Relaxed structures: P-3m1 TiSe2(0001) on Fm-3m Cu(110)

4 cells of TiSe2(0001) on 5 of Cu(110), with [11-20] along [001]; the film is strained by +2.7% and +0.7% in the plane and −0.8% along its normal. The learned potential PET-MAD placed the film on the substrate, for up to three pairs of terminations. DFT then relaxed up to 6 Å on each side of the interface, with the rest of the substrate held and the rest of the film rigid, and the same atoms of each slab alone.

The interface (50 Cu, 16 Se and 8 Ti atoms), relaxed in r2SCAN+rVV10:
74
Lattice="0 3.5694 0 -12.6197 0 0 0 0 35.84" pbc="T T F"
Cu -11.354 1.783 6.85
Cu -8.83 1.783 6.85
Cu -6.306 1.783 6.85
Cu -3.782 1.783 6.85
Cu -1.258 1.783 6.85
Cu -12.616 3.568 7.985
Cu -10.092 3.568 7.985
Cu -7.568 3.568 7.985
Cu -5.044 3.568 7.985
Cu -2.52 3.568 7.985
Cu -11.353 1.785 9.283
Cu -8.829 1.785 9.283
Cu -6.305 1.785 9.283
Cu -3.781 1.785 9.283
Cu -1.257 1.785 9.283
Cu -12.618 0 10.518
Cu -10.094 0 10.518
Cu -7.57 0 10.518
Cu -5.046 0 10.518
Cu -2.523 0 10.518
Cu -11.358 1.785 11.756
Cu -8.834 1.785 11.756
Cu -6.31 1.785 11.756
Cu -3.786 1.785 11.756
Cu -1.262 1.785 11.756
Cu -10.1 0.003 13.026
Cu -5.052 0.003 13.018
Cu -7.577 3.566 13.021
Cu -2.524 3.568 13.018
Cu -0.001 3.568 13.032
Cu -3.792 1.784 14.245
Cu -11.364 1.779 14.27
Cu -8.841 1.788 14.256
Cu -6.317 1.782 14.251
Cu -1.265 1.788 14.261
Cu -7.58 0.009 15.523
Cu -2.534 0.007 15.511
Cu -10.102 3.562 15.537
Cu -5.06 3.558 15.513
Cu -0.007 0 15.555
Cu -11.382 1.792 16.795
Cu -8.859 1.778 16.777
Cu -6.321 1.788 16.767
Cu -3.785 1.779 16.751
Cu -1.258 1.784 16.775
Cu -5.047 0.024 17.947
Cu -2.525 3.541 17.947
Cu -10.118 0.006 18.002
Cu -7.593 3.547 17.964
Cu -0.021 0.02 18.064
Se -11.154 0.853 20.042
Se -4.901 0.888 20.149
Se -8.004 2.678 20.138
Se -1.732 2.681 20.054
Ti -0.65 0.851 21.602
Ti -10.116 2.685 21.642
Ti -6.979 0.87 21.71
Ti -3.821 2.695 21.677
Se -9.089 0.881 23.125
Se -2.716 0.893 23.1
Se -12.225 2.659 23.067
Se -5.89 2.667 23.157
Se -11.141 0.89 26.123
Se -4.831 0.89 26.123
Se -7.986 2.674 26.123
Se -1.677 2.674 26.123
Ti -6.929 0.877 27.623
Ti -0.619 0.877 27.623
Ti -10.084 2.662 27.623
Ti -3.774 2.662 27.623
Se -9.022 0.889 29.117
Se -2.712 0.889 29.117
Se -12.177 2.673 29.117
Se -5.867 2.673 29.117

The strained slab of P-3m1 TiSe2(0001) alone (16 Se and 8 Ti atoms), relaxed in r2SCAN+rVV10:
24
Lattice="0 3.5694 0 -12.6197 0 0 0 0 22.4" pbc="T T F"
Se -11.18 0.876 6.616
Se -4.871 0.875 6.618
Se -8.025 2.658 6.615
Se -1.716 2.657 6.618
Ti -6.971 0.888 8.115
Ti -0.661 0.894 8.116
Ti -10.126 2.661 8.114
Ti -3.817 2.658 8.117
Se -9.061 0.874 9.608
Se -2.751 0.875 9.61
Se -12.216 2.656 9.609
Se -5.906 2.656 9.61
Se -11.152 0.873 12.666
Se -4.842 0.873 12.666
Se -7.997 2.658 12.666
Se -1.687 2.658 12.666
Ti -6.94 0.86 14.166
Ti -0.63 0.86 14.166
Ti -10.095 2.645 14.166
Ti -3.785 2.645 14.166
Se -9.033 0.872 15.66
Se -2.723 0.872 15.66
Se -12.187 2.657 15.66
Se -5.878 2.657 15.66
